Relaxed structures: Fm-3m Li2S(111) on I222 Ag2BaSnS4(010)

4 cells of Li2S(111) on 1 of Ag2BaSnS4(010), with [1-21] along [100]; the film is strained by +1.1% and −1.2% in the plane and +0.1% along its normal. The learned potential PET-MAD placed the film on the substrate, for up to three pairs of terminations. DFT then relaxed up to 6 Å on each side of the interface, with the rest of the substrate held and the rest of the film rigid, and the same atoms of each slab alone.

The interface (14 Ag, 7 Ba, 48 Li, 52 S and 7 Sn atoms), relaxed in r2SCAN+rVV10:
128
Lattice="6.8451 0 0 0 8.0893 0 0 0 57.6" pbc="T T F"
S 4.74 2.489 6.628
S 2.104 5.597 6.627
Sn 3.424 4.047 7.882
Ag 6.712 2.587 8.036
Ag 0.138 5.498 8.04
Ba 3.425 8.087 8.159
S 1.956 2.684 9.291
S 4.891 5.408 9.289
S 5.436 1.387 10.287
S 1.408 6.705 10.287
Ag 3.396 1.523 11.638
Ba 0 4.046 11.611
Ag 3.451 6.562 11.635
Sn 6.844 0.002 11.656
S 1.39 1.379 13.044
S 5.455 6.71 13.044
S 4.813 2.666 13.837
S 2.032 5.423 13.837
Ba 3.423 0 15.228
Ag 0 2.521 15.228
Sn 3.423 4.045 15.228
Ag 0 5.568 15.228
S 2.032 2.666 16.619
S 4.813 5.423 16.619
S 5.455 1.379 17.412
S 1.39 6.71 17.412
Sn 0 0 18.803
Ag 3.423 1.523 18.803
Ba 0 4.045 18.803
Ag 3.423 6.566 18.803
S 1.39 1.379 20.194
S 5.455 6.71 20.194
S 4.813 2.666 20.987
S 2.032 5.423 20.987
Ba 3.423 0 22.378
Ag 0 2.521 22.378
Sn 3.423 4.045 22.378
Ag 0 5.568 22.378
S 2.032 2.666 23.769
S 4.813 5.423 23.769
S 5.455 1.379 24.562
S 1.39 6.71 24.562
Sn 0.001 0 25.95
Ag 3.444 1.496 25.963
Ba 6.842 4.041 25.959
Ag 3.411 6.585 25.952
S 1.418 1.366 27.332
S 5.434 6.723 27.327
S 2.017 5.426 28.247
S 4.877 2.603 28.304
Ag 0.106 2.567 29.549
Ag 6.821 5.475 29.511
Sn 3.431 4.025 29.646
Ba 3.415 8.082 29.574
S 4.827 5.56 30.833
S 2.057 2.571 30.97
Li 1.305 3.797 33.112
Li 4.689 5.782 33.228
Li 4.657 1.878 33.322
Li 1.218 7.884 33.334
S 3.532 7.893 33.801
S 0.094 1.802 33.938
S 0.148 5.85 33.925
S 3.553 3.837 34.054
Li 5.801 7.857 34.748
Li 2.383 1.845 34.786
Li 5.865 3.848 34.8
Li 2.411 5.829 34.773
Li 0.1 1.803 36.402
Li 3.546 3.836 36.439
Li 0.123 5.862 36.394
Li 3.524 7.884 36.374
S 2.397 1.802 37.235
S 2.404 5.87 37.236
S 5.811 7.875 37.216
S 5.837 3.836 37.251
Li 4.69 1.812 38.053
Li 1.267 3.835 38.053
Li 4.69 5.857 38.053
Li 1.267 7.879 38.053
Li 2.403 1.812 39.688
Li 5.826 3.834 39.688
Li 2.403 5.856 39.688
Li 5.826 7.879 39.688
S 4.688 1.812 40.507
S 1.265 3.834 40.507
S 4.688 5.857 40.507
S 1.265 7.879 40.507
Li 0.127 1.812 41.325
Li 3.549 3.835 41.325
Li 0.127 5.857 41.325
Li 3.549 7.879 41.325
Li 4.685 1.812 42.961
Li 1.262 3.834 42.961
Li 4.685 5.856 42.961
Li 1.262 7.879 42.961
S 0.124 1.812 43.779
S 3.547 3.834 43.779
S 0.124 5.857 43.779
S 3.547 7.879 43.779
Li 2.408 1.812 44.598
Li 5.831 3.835 44.598
Li 2.408 5.857 44.598
Li 5.831 7.879 44.598
Li 0.121 1.812 46.233
Li 3.544 3.834 46.233
Li 0.121 5.856 46.233
Li 3.544 7.879 46.233
S 2.407 1.812 47.034
S 5.83 3.834 47.034
S 2.407 5.856 47.034
S 5.83 7.879 47.034
Li 4.693 1.811 47.864
Li 1.27 3.833 47.864
Li 4.693 5.856 47.864
Li 1.27 7.878 47.864
Li 2.408 1.816 49.475
Li 5.831 3.839 49.475
Li 2.408 5.861 49.475
Li 5.831 7.883 49.475
S 4.686 1.813 50.33
S 1.263 3.836 50.33
S 4.686 5.858 50.33
S 1.263 7.88 50.33
Li 0.126 1.814 50.996
Li 3.548 3.837 50.996
Li 0.126 5.859 50.996
Li 3.548 7.881 50.996

The strained slab of Fm-3m Li2S(111) alone (48 Li and 24 S atoms), relaxed in r2SCAN+rVV10:
72
Lattice="6.8451 0 0 0 8.0893 0 0 0 30.72" pbc="T T F"
Li 4.685 1.814 6.517
Li 1.266 3.837 6.518
Li 4.687 5.858 6.519
Li 1.263 7.88 6.513
S 0.128 1.814 7.177
S 3.552 3.836 7.177
S 0.128 5.858 7.177
S 3.55 7.88 7.177
Li 2.408 1.812 8.024
Li 5.83 3.835 8.023
Li 2.408 5.862 8.025
Li 5.832 7.881 8.026
Li 0.117 1.818 9.635
Li 3.538 3.839 9.632
Li 0.116 5.858 9.633
Li 3.54 7.881 9.635
S 2.404 1.816 10.463
S 5.826 3.838 10.463
S 2.403 5.86 10.463
S 5.826 7.883 10.463
Li 4.691 1.817 11.264
Li 1.268 3.839 11.264
Li 4.691 5.861 11.264
Li 1.268 7.884 11.264
Li 2.404 1.816 12.899
Li 5.827 3.838 12.899
Li 2.404 5.861 12.899
Li 5.827 7.883 12.899
S 4.689 1.816 13.718
S 1.266 3.839 13.718
S 4.689 5.861 13.718
S 1.266 7.883 13.718
Li 0.127 1.817 14.537
Li 3.55 3.839 14.537
Li 0.127 5.861 14.537
Li 3.55 7.884 14.537
Li 4.686 1.816 16.172
Li 1.263 3.838 16.172
Li 4.686 5.861 16.172
Li 1.263 7.883 16.172
S 0.125 1.816 16.99
S 3.548 3.839 16.99
S 0.125 5.861 16.99
S 3.548 7.883 16.99
Li 2.409 1.817 17.809
Li 5.832 3.839 17.809
Li 2.409 5.861 17.809
Li 5.832 7.884 17.809
Li 0.122 1.816 19.444
Li 3.545 3.838 19.444
Li 0.122 5.861 19.444
Li 3.545 7.883 19.444
S 2.408 1.816 20.245
S 5.831 3.838 20.245
S 2.408 5.861 20.245
S 5.831 7.883 20.245
Li 4.694 1.815 21.075
Li 1.271 3.838 21.075
Li 4.694 5.86 21.075
Li 1.271 7.882 21.075
Li 2.409 1.821 22.686
Li 5.831 3.843 22.686
Li 2.409 5.865 22.686
Li 5.831 7.888 22.686
S 4.686 1.818 23.541
S 1.264 3.84 23.541
S 4.686 5.862 23.541
S 1.264 7.885 23.541
Li 0.126 1.819 24.207
Li 3.549 3.841 24.207
Li 0.126 5.863 24.207
Li 3.549 7.886 24.207
